Relaxed structures from a DFT study of Nb on Ir's site at the 1/2⟨110⟩ edge dislocation in Ir (Fm-3m)

They can include metastable forms and reference structures, such as a clean host or a free molecule. Learned potentials proposed many of the starting structures, and made any amorphous part.

The defect in the dipole's cell (Ir743Nb), relaxed in PBEsol with the first 502 atoms held:
744
Lattice="42.242 0 0 0.0701 26.5451 2.3458 0 0 9.383" pbc="T T T"
Ir 19.674 1.133 0.743
Ir 16.853 1.278 0.72
Ir 14.026 1.4 0.69
Ir 28.224 7.383 0.734
Ir 30.926 7.353 0.733
Ir 33.63 7.372 0.733
Ir 36.332 7.435 0.734
Ir 25.526 7.457 0.736
Ir 39.026 7.532 0.736
Ir 22.84 7.565 0.741
Ir 41.702 7.654 0.747
Ir 30.897 0.72 0.81
Ir 33.708 0.748 0.805
Ir 28.086 0.762 0.802
Ir 36.507 0.834 0.788
Ir 25.286 0.861 0.784
Ir 22.484 0.992 0.763
Ir 39.303 0.955 0.769
Ir 42.103 1.085 0.75
Ir 20.177 7.7 0.76
Ir 2.107 7.796 0.775
Ir 17.555 7.863 0.803
Ir 4.707 7.96 0.83
Ir 7.276 8.044 0.896
Ir 9.841 8.022 0.949
Ir 12.414 8.031 0.931
Ir 14.977 8.009 0.867
Ir 6.8 3.602 1.431
Ir 9.733 3.622 1.377
Ir 12.665 3.618 1.392
Ir 26.747 3.003 1.547
Ir 23.969 3.109 1.533
Ir 37.836 3.08 1.538
Ir 21.181 3.238 1.515
Ir 40.616 3.198 1.523
Ir 1.162 3.329 1.503
Ir 18.383 3.382 1.49
Ir 3.962 3.468 1.474
Ir 15.565 3.534 1.456
Ir 26.924 9.634 1.507
Ir 29.598 9.582 1.502
Ir 32.273 9.576 1.502
Ir 34.949 9.616 1.505
Ir 24.257 9.728 1.515
Ir 37.622 9.698 1.511
Ir 40.283 9.813 1.522
Ir 0.686 9.95 1.541
Ir 21.604 9.854 1.529
Ir 32.251 16.246 1.454
Ir 27.051 16.293 1.478
Ir 29.657 16.252 1.456
Ir 34.857 16.272 1.474
Ir 24.436 16.409 1.514
Ir 37.472 16.372 1.509
Ir 21.813 16.566 1.547
Ir 29.52 2.937 1.554
Ir 32.292 2.931 1.555
Ir 35.063 2.984 1.55
Ir 18.97 10.005 1.554
Ir 13.737 10.248 1.623
Ir 16.351 10.158 1.589
Ir 19.172 16.71 1.567
Ir 8.284 5.759 2.011
Ir 11.192 5.761 1.983
Ir 14.15 5.728 2.069
Ir 30.959 18.503 2.138
Ir 17.116 5.632 2.23
Ir 5.264 5.703 2.182
Ir 25.824 18.547 2.247
Ir 28.391 18.484 2.179
Ir 33.528 18.474 2.174
Ir 36.094 18.517 2.24
Ir 30.916 5.138 2.314
Ir 25.435 5.249 2.306
Ir 28.178 5.171 2.312
Ir 33.652 5.159 2.313
Ir 36.393 5.227 2.308
Ir 39.138 5.327 2.3
Ir 22.684 5.359 2.296
Ir 41.892 5.447 2.288
Ir 19.923 5.49 2.277
Ir 2.424 5.579 2.26
Ir 28.289 11.823 2.272
Ir 30.942 11.795 2.265
Ir 33.597 11.81 2.27
Ir 25.635 11.898 2.285
Ir 36.253 11.873 2.282
Ir 22.99 12.017 2.301
Ir 38.904 11.98 2.296
Ir 20.355 12.164 2.323
Ir 23.235 18.714 2.306
Ir 20.597 18.867 2.339
Ir 21.048 25.434 2.341
Ir 18.241 25.573 2.321
Ir 17.726 12.317 2.352
Ir 29.523 25.076 2.418
Ir 32.396 25.071 2.42
Ir 35.229 25.132 2.395
Ir 26.69 25.154 2.39
Ir 23.864 25.29 2.364
Ir 38.052 25.254 2.368
Ir 29.635 14.025 3.025
Ir 32.262 14.019 3.023
Ir 27.004 14.073 3.048
Ir 34.894 14.053 3.044
Ir 26.686 0.806 3.139
Ir 35.109 0.785 3.143
Ir 23.885 0.924 3.119
Ir 37.904 0.892 3.124
Ir 40.702 1.019 3.105
Ir 21.08 1.062 3.099
Ir 18.266 1.205 3.077
Ir 15.44 1.345 3.052
Ir 26.874 7.415 3.08
Ir 29.575 7.362 3.079
Ir 32.278 7.357 3.079
Ir 34.981 7.399 3.079
Ir 24.181 7.507 3.083
Ir 37.68 7.48 3.08
Ir 21.505 7.63 3.094
Ir 40.367 7.59 3.086
Ir 0.788 7.722 3.104
Ir 18.86 7.777 3.123
Ir 3.413 7.877 3.145
Ir 37.529 14.145 3.074
Ir 24.372 14.179 3.08
Ir 21.742 14.33 3.109
Ir 19.109 14.479 3.132
Ir 19.435 21.139 3.143
Ir 29.49 0.733 3.153
Ir 32.305 0.725 3.155
Ir 16.264 7.949 3.179
Ir 5.994 8.019 3.209
Ir 13.695 8.034 3.247
Ir 36.879 20.834 3.233
Ir 25.017 20.865 3.222
Ir 22.2 21.005 3.166
Ir 8.557 8.041 3.273
Ir 11.129 8.018 3.297
Ir 28.017 20.781 3.396
Ir 33.872 20.767 3.407
Ir 30.95 20.757 3.455
Ir 8.262 3.624 3.741
Ir 11.193 3.619 3.722
Ir 19.783 3.308 3.849
Ir 2.56 3.398 3.836
Ir 5.374 3.54 3.803
Ir 16.979 3.456 3.82
Ir 14.134 3.597 3.773
Ir 28.261 9.602 3.85
Ir 30.936 9.573 3.847
Ir 33.611 9.59 3.849
Ir 30.954 16.247 3.798
Ir 25.744 16.341 3.842
Ir 28.356 16.264 3.81
Ir 33.552 16.252 3.807
Ir 36.164 16.313 3.837
Ir 30.906 2.926 3.9
Ir 28.134 2.964 3.897
Ir 33.677 2.951 3.899
Ir 36.449 3.028 3.89
Ir 25.36 3.052 3.886
Ir 39.225 3.137 3.877
Ir 22.576 3.172 3.871
Ir 42.009 3.262 3.859
Ir 25.59 9.676 3.856
Ir 36.286 9.652 3.853
Ir 22.928 9.787 3.867
Ir 38.954 9.752 3.861
Ir 20.285 9.927 3.886
Ir 41.608 9.879 3.876
Ir 17.659 10.085 3.916
Ir 38.783 16.446 3.872
Ir 23.126 16.487 3.878
Ir 20.495 16.641 3.904
Ir 17.845 16.773 3.92
Ir 20.944 23.258 3.926
Ir 18.154 23.39 3.906
Ir 15.043 10.213 3.953
Ir 35.338 22.936 3.996
Ir 26.57 22.961 3.989
Ir 23.743 23.113 3.952
Ir 38.165 23.075 3.957
Ir 29.488 22.9 4.053
Ir 32.415 22.896 4.056
Ir 9.744 5.763 4.33
Ir 6.777 5.737 4.43
Ir 12.648 5.752 4.35
Ir 15.676 5.691 4.517
Ir 29.673 18.494 4.498
Ir 32.246 18.492 4.493
Ir 24.061 5.301 4.647
Ir 37.765 5.274 4.65
Ir 21.305 5.423 4.634
Ir 40.514 5.385 4.641
Ir 1.031 5.513 4.623
Ir 3.833 5.646 4.58
Ir 18.526 5.561 4.604
Ir 29.616 11.803 4.613
Ir 32.269 11.797 4.612
Ir 34.925 11.836 4.621
Ir 26.962 11.855 4.624
Ir 37.58 11.921 4.634
Ir 24.311 11.953 4.638
Ir 27.109 18.498 4.558
Ir 34.81 18.48 4.551
Ir 24.535 18.626 4.624
Ir 37.382 18.587 4.618
Ir 29.547 5.148 4.66
Ir 32.284 5.142 4.66
Ir 26.807 5.205 4.655
Ir 35.022 5.188 4.657
Ir 40.225 12.045 4.651
Ir 21.671 12.089 4.657
Ir 19.04 12.241 4.683
Ir 16.41 12.382 4.713
Ir 21.922 18.794 4.672
Ir 19.265 18.933 4.693
Ir 25.277 25.217 4.721
Ir 36.641 25.188 4.726
Ir 39.46 25.323 4.703
Ir 22.454 25.363 4.698
Ir 19.644 25.504 4.677
Ir 16.84 25.638 4.656
Ir 28.104 25.104 4.752
Ir 30.959 25.069 4.769
Ir 33.817 25.09 4.755
Ir 19.675 1.132 5.434
Ir 42.103 1.085 5.442
Ir 16.853 1.279 5.411
Ir 14.027 1.4 5.381
Ir 28.224 7.383 5.425
Ir 30.926 7.353 5.424
Ir 33.63 7.372 5.425
Ir 36.332 7.435 5.425
Ir 25.526 7.457 5.427
Ir 39.026 7.532 5.428
Ir 22.84 7.565 5.433
Ir 41.702 7.653 5.439
Ir 28.32 14.043 5.38
Ir 30.949 14.017 5.367
Ir 33.577 14.03 5.377
Ir 25.687 14.118 5.41
Ir 36.212 14.091 5.404
Ir 38.845 14.211 5.434
Ir 23.057 14.252 5.441
Ir 30.897 0.719 5.501
Ir 33.708 0.748 5.496
Ir 28.086 0.762 5.494
Ir 36.507 0.834 5.479
Ir 25.286 0.861 5.475
Ir 22.484 0.992 5.455
Ir 39.303 0.955 5.46
Ir 20.177 7.7 5.451
Ir 2.107 7.796 5.467
Ir 17.555 7.863 5.494
Ir 4.706 7.96 5.521
Ir 20.427 14.406 5.467
Ir 17.789 14.546 5.487
Ir 23.603 20.935 5.532
Ir 38.296 20.897 5.538
Ir 20.814 21.075 5.497
Ir 18.057 21.2 5.483
Ir 7.276 8.044 5.588
Ir 9.841 8.022 5.641
Ir 12.414 8.031 5.622
Ir 14.977 8.009 5.559
Ir 26.485 20.814 5.643
Ir 35.393 20.793 5.664
Ir 29.5 20.763 5.789
Ir 32.4 20.757 5.793
Ir 15.564 3.534 6.148
Ir 6.8 3.602 6.122
Ir 9.733 3.622 6.068
Ir 12.665 3.618 6.084
Ir 32.252 16.246 6.146
Ir 29.657 16.252 6.147
Ir 29.52 2.937 6.245
Ir 32.292 2.931 6.246
Ir 26.747 3.003 6.238
Ir 35.063 2.984 6.241
Ir 23.969 3.109 6.225
Ir 37.836 3.08 6.229
Ir 21.181 3.238 6.207
Ir 40.616 3.198 6.214
Ir 1.162 3.329 6.194
Ir 18.384 3.381 6.181
Ir 3.962 3.468 6.166
Ir 26.924 9.634 6.198
Ir 29.598 9.582 6.194
Ir 32.273 9.576 6.193
Ir 34.949 9.616 6.197
Ir 24.257 9.728 6.206
Ir 37.622 9.698 6.203
Ir 40.283 9.813 6.213
Ir 0.686 9.95 6.232
Ir 21.604 9.854 6.221
Ir 18.97 10.005 6.245
Ir 27.051 16.293 6.17
Ir 34.857 16.272 6.165
Ir 24.436 16.409 6.206
Ir 37.472 16.372 6.201
Ir 21.813 16.566 6.238
Ir 13.737 10.248 6.314
Ir 16.351 10.158 6.28
Ir 19.172 16.71 6.259
Ir 25.15 23.037 6.315
Ir 36.757 23.004 6.319
Ir 22.343 23.187 6.283
Ir 19.548 23.326 6.261
Ir 28.011 22.911 6.367
Ir 30.954 22.9 6.408
Ir 33.889 22.899 6.375
Ir 8.284 5.759 6.702
Ir 11.192 5.761 6.675
Ir 14.15 5.728 6.76
Ir 30.959 18.503 6.829
Ir 17.116 5.632 6.922
Ir 5.264 5.703 6.873
Ir 25.824 18.547 6.938
Ir 28.391 18.484 6.871
Ir 33.528 18.475 6.865
Ir 36.094 18.518 6.931
Ir 30.916 5.138 7.006
Ir 25.435 5.249 6.998
Ir 28.178 5.17 7.004
Ir 33.652 5.159 7.005
Ir 36.393 5.227 7
Ir 39.138 5.327 6.992
Ir 22.684 5.359 6.987
Ir 41.892 5.447 6.98
Ir 19.923 5.49 6.968
Ir 2.424 5.579 6.952
Ir 28.289 11.823 6.963
Ir 30.942 11.795 6.957
Ir 33.597 11.81 6.962
Ir 25.635 11.898 6.976
Ir 36.253 11.873 6.973
Ir 22.99 12.017 6.993
Ir 38.904 11.98 6.988
Ir 20.355 12.164 7.015
Ir 17.726 12.317 7.043
Ir 23.235 18.714 6.997
Ir 20.597 18.867 7.031
Ir 21.048 25.434 7.033
Ir 18.241 25.573 7.013
Ir 29.523 25.076 7.109
Ir 32.396 25.071 7.111
Ir 35.229 25.132 7.087
Ir 26.691 25.154 7.082
Ir 23.864 25.29 7.055
Ir 38.052 25.254 7.06
Ir 15.44 1.345 7.743
Ir 29.635 14.025 7.717
Ir 32.262 14.019 7.715
Ir 27.004 14.073 7.74
Ir 34.894 14.053 7.735
Ir 29.49 0.733 7.845
Ir 32.305 0.726 7.846
Ir 26.686 0.806 7.831
Ir 35.109 0.785 7.834
Ir 23.885 0.924 7.811
Ir 37.904 0.892 7.816
Ir 40.702 1.019 7.797
Ir 21.08 1.062 7.791
Ir 18.266 1.205 7.769
Ir 26.874 7.415 7.772
Ir 29.575 7.362 7.77
Ir 32.278 7.357 7.77
Ir 34.981 7.399 7.771
Ir 24.181 7.507 7.775
Ir 37.68 7.48 7.772
Ir 21.505 7.63 7.786
Ir 40.367 7.59 7.777
Ir 0.788 7.722 7.796
Ir 18.86 7.777 7.815
Ir 3.413 7.877 7.837
Ir 37.529 14.145 7.766
Ir 24.372 14.179 7.771
Ir 21.742 14.33 7.801
Ir 19.109 14.479 7.824
Ir 19.435 21.139 7.835
Ir 16.264 7.949 7.87
Ir 5.994 8.019 7.9
Ir 13.695 8.034 7.938
Ir 36.879 20.834 7.925
Ir 25.017 20.865 7.913
Ir 22.2 21.005 7.857
Ir 8.558 8.041 7.964
Ir 11.129 8.018 7.988
Ir 28.017 20.781 8.088
Ir 30.95 20.757 8.147
Ir 33.872 20.767 8.099
Ir 8.262 3.625 8.433
Ir 11.194 3.619 8.413
Ir 19.783 3.308 8.541
Ir 2.56 3.398 8.527
Ir 5.374 3.54 8.494
Ir 16.979 3.456 8.511
Ir 14.134 3.597 8.465
Ir 28.261 9.602 8.542
Ir 30.935 9.573 8.539
Ir 33.611 9.59 8.54
Ir 25.59 9.676 8.547
Ir 36.286 9.652 8.545
Ir 30.954 16.247 8.49
Ir 25.744 16.341 8.533
Ir 28.356 16.264 8.501
Ir 33.552 16.252 8.499
Ir 36.164 16.312 8.528
Ir 30.906 2.926 8.592
Ir 28.134 2.964 8.589
Ir 33.677 2.951 8.591
Ir 36.449 3.028 8.582
Ir 25.359 3.052 8.578
Ir 39.225 3.137 8.568
Ir 22.576 3.172 8.562
Ir 42.009 3.262 8.551
Ir 22.928 9.787 8.558
Ir 38.954 9.752 8.553
Ir 20.285 9.927 8.577
Ir 41.608 9.879 8.567
Ir 17.659 10.085 8.608
Ir 15.043 10.213 8.644
Ir 38.783 16.446 8.564
Ir 23.126 16.487 8.569
Ir 20.495 16.641 8.596
Ir 17.845 16.773 8.612
Ir 23.743 23.113 8.644
Ir 38.165 23.075 8.649
Ir 20.944 23.258 8.617
Ir 18.154 23.39 8.598
Ir 29.487 22.9 8.744
Ir 32.415 22.896 8.747
Ir 35.338 22.936 8.687
Ir 26.57 22.961 8.68
Ir 9.744 5.764 9.022
Ir 12.648 5.752 9.041
Ir 6.776 5.737 9.122
Ir 15.676 5.691 9.209
Ir 27.109 18.498 9.25
Ir 29.673 18.494 9.189
Ir 32.246 18.492 9.185
Ir 34.81 18.48 9.243
Ir 26.807 5.205 9.347
Ir 35.022 5.188 9.348
Ir 24.061 5.301 9.339
Ir 37.765 5.274 9.342
Ir 21.305 5.423 9.326
Ir 40.515 5.385 9.332
Ir 1.031 5.513 9.315
Ir 3.833 5.646 9.271
Ir 18.526 5.561 9.295
Ir 29.616 11.803 9.304
Ir 32.269 11.797 9.303
Ir 34.925 11.836 9.313
Ir 26.962 11.855 9.315
Ir 37.58 11.921 9.326
Ir 24.311 11.953 9.33
Ir 40.225 12.045 9.342
Ir 21.671 12.089 9.349
Ir 24.535 18.626 9.316
Ir 37.382 18.586 9.31
Ir 16.84 25.638 9.348
Ir 29.547 5.148 9.351
Ir 32.284 5.142 9.352
Ir 19.04 12.241 9.374
Ir 16.41 12.382 9.404
Ir 21.922 18.794 9.363
Ir 19.265 18.933 9.385
Ir 28.104 25.105 9.444
Ir 33.817 25.09 9.447
Ir 25.277 25.217 9.413
Ir 36.641 25.188 9.417
Ir 39.46 25.323 9.395
Ir 22.454 25.363 9.389
Ir 19.644 25.504 9.369
Ir 30.959 25.069 9.461
Ir 28.32 14.043 10.071
Ir 30.949 14.017 10.059
Ir 33.577 14.03 10.068
Ir 25.687 14.118 10.101
Ir 36.212 14.091 10.096
Ir 38.845 14.211 10.126
Ir 23.057 14.252 10.132
Ir 20.427 14.406 10.159
Ir 17.789 14.546 10.179
Ir 23.603 20.935 10.224
Ir 38.296 20.897 10.23
Ir 20.814 21.075 10.189
Ir 18.057 21.2 10.175
Ir 26.485 20.814 10.335
Ir 35.392 20.793 10.356
Ir 29.5 20.763 10.481
Ir 32.401 20.757 10.484
Ir 25.15 23.037 11.006
Ir 36.757 23.004 11.011
Ir 22.343 23.187 10.975
Ir 19.548 23.326 10.952
Ir 28.011 22.911 11.059
Ir 30.954 22.9 11.099
Ir 33.889 22.899 11.067
Ir 2.667 1.222 0.73
Ir 5.489 1.353 0.706
Ir 8.314 1.44 0.678
Ir 11.182 1.451 0.668
Ir 40.094 16.52 1.542
Ir 3.313 10.099 1.57
Ir 5.931 10.222 1.606
Ir 8.54 10.27 1.633
Ir 11.137 10.27 1.639
Ir 0.49 16.662 1.563
Ir 3.149 16.785 1.577
Ir 16.515 16.826 1.579
Ir 5.818 16.881 1.585
Ir 8.495 16.935 1.588
Ir 11.17 16.944 1.589
Ir 13.846 16.906 1.585
Ir 41.544 12.114 2.315
Ir 1.936 12.26 2.339
Ir 38.681 18.671 2.3
Ir 41.312 18.822 2.337
Ir 40.863 25.39 2.347
Ir 1.423 25.523 2.328
Ir 4.221 25.652 2.307
Ir 7.017 25.748 2.289
Ir 15.441 25.697 2.3
Ir 9.824 25.803 2.279
Ir 12.639 25.78 2.284
Ir 4.569 12.391 2.37
Ir 15.095 12.433 2.384
Ir 7.204 12.479 2.399
Ir 9.835 12.499 2.417
Ir 12.462 12.49 2.41
Ir 1.716 18.949 2.352
Ir 17.924 18.994 2.352
Ir 4.426 19.057 2.357
Nb 7.128 19.135 2.359
Ir 15.235 19.091 2.356
Ir 9.834 19.167 2.358
Ir 12.559 19.151 2.358
Ir 6.901 1.404 3.038
Ir 12.608 1.435 3.022
Ir 9.744 1.452 3.015
Ir 1.265 1.151 3.086
Ir 4.076 1.29 3.065
Ir 40.161 14.284 3.102
Ir 0.553 14.429 3.125
Ir 3.197 14.562 3.143
Ir 16.466 14.604 3.149
Ir 0.223 21.096 3.147
Ir 2.979 21.212 3.135
Ir 5.723 21.311 3.128
Ir 13.941 21.341 3.126
Ir 16.684 21.255 3.132
Ir 8.464 21.372 3.123
Ir 11.2 21.381 3.122
Ir 5.849 14.662 3.158
Ir 8.504 14.716 3.169
Ir 11.158 14.724 3.17
Ir 13.813 14.687 3.162
Ir 39.698 20.964 3.17
Ir 2.001 10.024 3.9
Ir 4.623 10.168 3.934
Ir 41.412 16.594 3.9
Ir 1.818 16.73 3.915
Ir 4.484 16.84 3.926
Ir 7.156 16.915 3.932
Ir 9.83 16.947 3.935
Ir 12.507 16.934 3.931
Ir 15.181 16.872 3.929
Ir 40.96 23.214 3.931
Ir 1.503 23.344 3.911
Ir 4.266 23.48 3.903
Ir 15.376 23.502 3.893
Ir 7.059 23.55 3.884
Ir 9.849 23.617 3.888
Ir 12.605 23.577 3.884
Ir 7.237 10.256 3.967
Ir 9.84 10.272 3.984
Ir 12.435 10.264 3.979
Ir 5.619 25.707 4.644
Ir 14.043 25.746 4.637
Ir 8.417 25.785 4.629
Ir 11.234 25.8 4.627
Ir 0.62 12.187 4.672
Ir 3.252 12.332 4.699
Ir 5.886 12.44 4.73
Ir 13.778 12.468 4.744
Ir 39.988 18.75 4.668
Ir 0.397 18.889 4.695
Ir 3.08 19.008 4.701
Ir 16.584 19.046 4.701
Ir 5.776 19.099 4.703
Ir 13.89 19.127 4.705
Ir 8.481 19.156 4.702
Ir 11.184 19.166 4.703
Ir 42.263 25.458 4.684
Ir 2.821 25.588 4.665
Ir 8.521 12.492 4.755
Ir 11.148 12.501 4.76
Ir 2.668 1.221 5.422
Ir 5.489 1.355 5.397
Ir 8.315 1.441 5.368
Ir 11.181 1.45 5.361
Ir 41.478 14.358 5.46
Ir 1.873 14.497 5.48
Ir 4.522 14.618 5.496
Ir 7.177 14.671 5.525
Ir 9.831 14.726 5.516
Ir 12.486 14.711 5.513
Ir 15.14 14.652 5.502
Ir 41.087 21.03 5.501
Ir 1.605 21.155 5.484
Ir 4.351 21.265 5.474
Ir 7.094 21.342 5.47
Ir 15.311 21.301 5.474
Ir 9.833 21.383 5.465
Ir 12.567 21.366 5.467
Ir 40.095 16.521 6.233
Ir 16.764 23.45 6.244
Ir 5.671 23.508 6.23
Ir 13.989 23.544 6.232
Ir 8.446 23.578 6.222
Ir 11.218 23.593 6.23
Ir 3.313 10.099 6.261
Ir 5.931 10.221 6.298
Ir 8.541 10.269 6.324
Ir 11.137 10.271 6.329
Ir 0.491 16.664 6.255
Ir 3.148 16.787 6.267
Ir 16.515 16.827 6.271
Ir 5.819 16.883 6.278
Ir 8.493 16.938 6.282
Ir 11.17 16.944 6.279
Ir 13.845 16.908 6.277
Ir 39.565 23.145 6.288
Ir 0.114 23.28 6.266
Ir 2.894 23.404 6.252
Ir 41.544 12.115 7.006
Ir 1.936 12.26 7.03
Ir 38.678 18.672 6.992
Ir 41.308 18.822 7.028
Ir 1.731 18.95 7.044
Ir 17.928 18.994 7.044
Ir 4.402 19.055 7.048
Ir 7.128 19.131 7.049
Ir 15.239 19.091 7.048
Ir 9.859 19.167 7.05
Ir 12.542 19.152 7.049
Ir 40.863 25.39 7.039
Ir 1.422 25.524 7.021
Ir 4.22 25.65 7
Ir 15.441 25.696 6.992
Ir 7.017 25.751 6.981
Ir 9.825 25.8 6.972
Ir 12.64 25.78 6.978
Ir 4.568 12.394 7.06
Ir 15.094 12.433 7.074
Ir 7.204 12.474 7.091
Ir 9.835 12.502 7.106
Ir 12.463 12.49 7.1
Ir 6.901 1.406 7.728
Ir 12.611 1.437 7.714
Ir 9.742 1.453 7.706
Ir 1.263 1.153 7.778
Ir 4.077 1.291 7.756
Ir 40.161 14.284 7.793
Ir 0.553 14.429 7.816
Ir 3.195 14.561 7.833
Ir 16.466 14.604 7.841
Ir 0.225 21.094 7.838
Ir 2.978 21.212 7.829
Ir 5.724 21.306 7.816
Ir 13.939 21.339 7.817
Ir 16.683 21.254 7.824
Ir 8.463 21.367 7.813
Ir 11.201 21.381 7.816
Ir 5.847 14.662 7.854
Ir 8.506 14.716 7.865
Ir 11.16 14.723 7.861
Ir 13.813 14.687 7.854
Ir 39.7 20.964 7.861
Ir 2.002 10.026 8.592
Ir 4.622 10.168 8.625
Ir 41.412 16.594 8.591
Ir 1.819 16.73 8.611
Ir 4.481 16.836 8.622
Ir 7.156 16.917 8.624
Ir 9.833 16.944 8.629
Ir 12.506 16.933 8.627
Ir 15.181 16.872 8.62
Ir 40.962 23.214 8.622
Ir 1.505 23.343 8.604
Ir 4.288 23.458 8.588
Ir 15.375 23.501 8.583
Ir 7.059 23.571 8.559
Ir 9.829 23.592 8.574
Ir 12.603 23.576 8.576
Ir 7.238 10.257 8.656
Ir 9.84 10.271 8.675
Ir 12.434 10.267 8.67
Ir 5.616 25.707 9.337
Ir 14.041 25.745 9.329
Ir 8.421 25.785 9.321
Ir 11.232 25.799 9.319
Ir 0.619 12.186 9.363
Ir 3.252 12.331 9.39
Ir 5.887 12.438 9.422
Ir 8.52 12.49 9.447
Ir 13.779 12.467 9.435
Ir 39.989 18.75 9.359
Ir 0.397 18.889 9.382
Ir 3.081 19.005 9.394
Ir 16.584 19.047 9.392
Ir 5.777 19.098 9.397
Ir 13.89 19.127 9.392
Ir 8.481 19.154 9.396
Ir 11.184 19.164 9.396
Ir 42.265 25.457 9.375
Ir 2.823 25.587 9.356
Ir 11.149 12.5 9.452
Ir 41.476 14.356 10.151
Ir 1.87 14.497 10.172
Ir 4.509 14.591 10.182
Ir 7.176 14.695 10.203
Ir 9.843 14.701 10.204
Ir 12.489 14.711 10.205
Ir 15.141 14.651 10.193
Ir 41.087 21.03 10.192
Ir 1.603 21.154 10.18
Ir 4.354 21.262 10.169
Ir 7.094 21.346 10.16
Ir 15.311 21.302 10.165
Ir 9.83 21.38 10.16
Ir 12.568 21.365 10.163
Ir 2.898 23.403 10.941
Ir 16.764 23.45 10.936
Ir 5.674 23.509 10.927
Ir 13.989 23.544 10.925
Ir 8.443 23.579 10.919
Ir 11.214 23.592 10.92
Ir 39.564 23.146 10.979
Ir 0.113 23.28 10.958
